Relaxed structures: Pa-3 RuS2(100) on Fm-3m CaS(100)

1 cell of RuS2(100) on 2 of CaS(100), with [001] along [001]; the film is strained by +1.2% and +1.2% in the plane and −0.3% along its normal. The learned potential PET-MAD placed the film on the substrate, for up to three pairs of terminations. DFT then relaxed up to 6 Å on each side of the interface, with the rest of the substrate held and the rest of the film rigid, and the same atoms of each slab alone.

The strained slab of Pa-3 RuS2(100) alone (16 Ru and 32 S atoms), relaxed in r2SCAN+rVV10:
48
Lattice="4.0193 4.0193 0 -4.0193 4.0193 0 0 0 34.56" pbc="T T F"
S -0.212 0.736 6.904
S 0.715 3.827 6.904
Ru 1.714 1.808 7.587
Ru 1.787 5.754 7.587
S -1.133 3.812 8.075
S -0.228 6.926 8.076
S 0.91 1.84 9.648
S 1.82 4.949 9.648
Ru 3.834 3.848 10.281
Ru -0.192 3.853 10.281
S -2.2 2.752 10.914
S -1.287 5.859 10.914
S -0.181 0.742 12.456
S 0.718 3.854 12.454
Ru 1.825 1.849 13.077
Ru 1.826 5.866 13.078
S -1.086 3.859 13.7
S -0.185 6.976 13.701
S 0.925 1.849 15.256
S 1.825 4.963 15.255
Ru -0.183 3.855 15.879
Ru 3.838 3.858 15.88
S -2.193 2.747 16.501
S -1.288 5.864 16.501
S -0.181 0.742 18.059
S 0.718 3.854 18.057
Ru 1.825 1.849 18.68
Ru 1.826 5.866 18.68
S -1.086 3.859 19.303
S -0.185 6.976 19.304
S 0.925 1.849 20.858
S 1.825 4.963 20.858
Ru -0.183 3.855 21.482
Ru 3.838 3.858 21.482
S -2.193 2.747 22.104
S -1.288 5.864 22.104
S -0.187 0.747 23.654
S 0.729 3.847 23.653
Ru -2.183 5.853 24.282
Ru 1.818 5.87 24.283
S -1.098 3.836 24.907
S -0.201 6.956 24.905
S 0.871 1.791 26.49
S 1.778 4.905 26.491
Ru -0.29 3.806 26.962
Ru -0.226 7.761 26.961
S -2.239 2.723 27.647
S -1.31 5.815 27.644
